Relaxed surfaces of CoNi2 (R-3m)

Miller indices refer to the conventional cell with roughly a = 2.5 Å, c = 18.3 Å. A slab's termination, or an adsorbate's site, needn't be the most stable one. Unless it was free, the lattice is the bulk crystal's, which may come from another functional.

A (10-11) slab (4 Co and 8 Ni atoms, net moment 12.7 μB), relaxed in RPBE:
12
Lattice="2.5093 0 0 -1.2547 6.2184 0 0 0 21.4576" pbc="T T F"
Ni 0 4.106 7.112
Co 1.255 6.194 7.57
Ni 1.255 2.094 7.916
Ni 1.255 4.341 9.202
Co 1.255 0.26 9.64
Ni 0 2.361 10.109
Ni 0 4.616 11.348
Co 0 0.5 11.818
Ni 1.255 2.637 12.256
Ni 1.255 4.884 13.541
Co 1.255 0.783 13.887
Ni 0 2.872 14.346

A (10-11) slab with O added as an adsorbate (12 Co, 24 Ni and 1 O atoms, net moment 38.6 μB), relaxed in RPBE with the first 18 atoms held:
37
Lattice="-3.764 6.2184 0 -3.764 -6.2184 0 0 0 21.4576" pbc="T T F"
Ni -3.764 -2.113 5.862
Ni -5.019 4.106 5.862
Ni -2.509 4.106 5.862
Co -5.019 -0.024 6.32
Co -2.509 -0.024 6.32
Co -3.764 6.194 6.32
Ni -5.019 -4.125 6.666
Ni -2.509 -4.125 6.666
Ni -3.764 2.094 6.666
Ni -5.019 -1.877 7.952
Ni -2.509 -1.877 7.952
Ni -3.764 4.341 7.952
Co -6.273 0.26 8.39
Co -3.764 0.26 8.39
Co -1.255 0.26 8.39
Ni -3.764 -3.857 8.859
Ni -5.019 2.361 8.859
Ni -2.509 2.361 8.859
Ni -6.273 -1.607 10.092
Ni -3.768 -1.604 10.09
Ni -1.251 -1.604 10.09
Co -2.509 0.5 10.55
Co -3.749 -5.715 10.587
Co -5.034 0.503 10.587
Ni -5.011 -3.586 11.008
Ni -2.509 -3.583 10.999
Ni -3.772 2.632 11.008
Ni -2.509 -1.351 12.249
Ni -5.02 -1.359 12.275
Ni -3.763 4.86 12.275
Co -3.731 0.75 12.611
Co -1.288 0.75 12.611
Co -6.273 0.71 12.759
Ni -2.509 2.866 13.089
Ni -3.811 -3.344 13.18
Ni -4.972 2.874 13.18
O -6.273 1.961 14.143

A (10-11) slab with O added as an adsorbate (12 Co, 24 Ni and 1 O atoms, net moment 38.7 μB), relaxed in RPBE with the first 18 atoms held:
37
Lattice="-3.764 6.2184 0 -3.764 -6.2184 0 0 0 21.4576" pbc="T T F"
Ni -3.764 -2.113 5.862
Ni -5.019 4.106 5.862
Ni -2.509 4.106 5.862
Co -5.019 -0.024 6.32
Co -2.509 -0.024 6.32
Co -3.764 6.194 6.32
Ni -5.019 -4.125 6.666
Ni -2.509 -4.125 6.666
Ni -3.764 2.094 6.666
Ni -5.019 -1.877 7.952
Ni -2.509 -1.877 7.952
Ni -3.764 4.341 7.952
Co -6.273 0.26 8.39
Co -3.764 0.26 8.39
Co -1.255 0.26 8.39
Ni -3.764 -3.857 8.859
Ni -5.019 2.361 8.859
Ni -2.509 2.361 8.859
Ni -6.273 -1.607 10.091
Ni -3.768 -1.601 10.088
Ni -1.251 -1.601 10.088
Co -3.77 -5.717 10.562
Co -5.013 0.502 10.562
Co -2.509 0.506 10.592
Ni -5.022 -3.591 11.009
Ni -2.509 -3.591 10.987
Ni -3.761 2.628 11.009
Ni -2.509 -1.351 12.24
Ni -5.03 -1.325 12.267
Ni -3.753 4.893 12.267
Co -6.273 0.789 12.622
Co -3.782 0.751 12.742
Co -1.236 0.751 12.742
Ni -3.726 -3.309 13.067
Ni -5.056 2.909 13.067
Ni -2.509 2.936 13.146
O -2.509 1.282 14.014
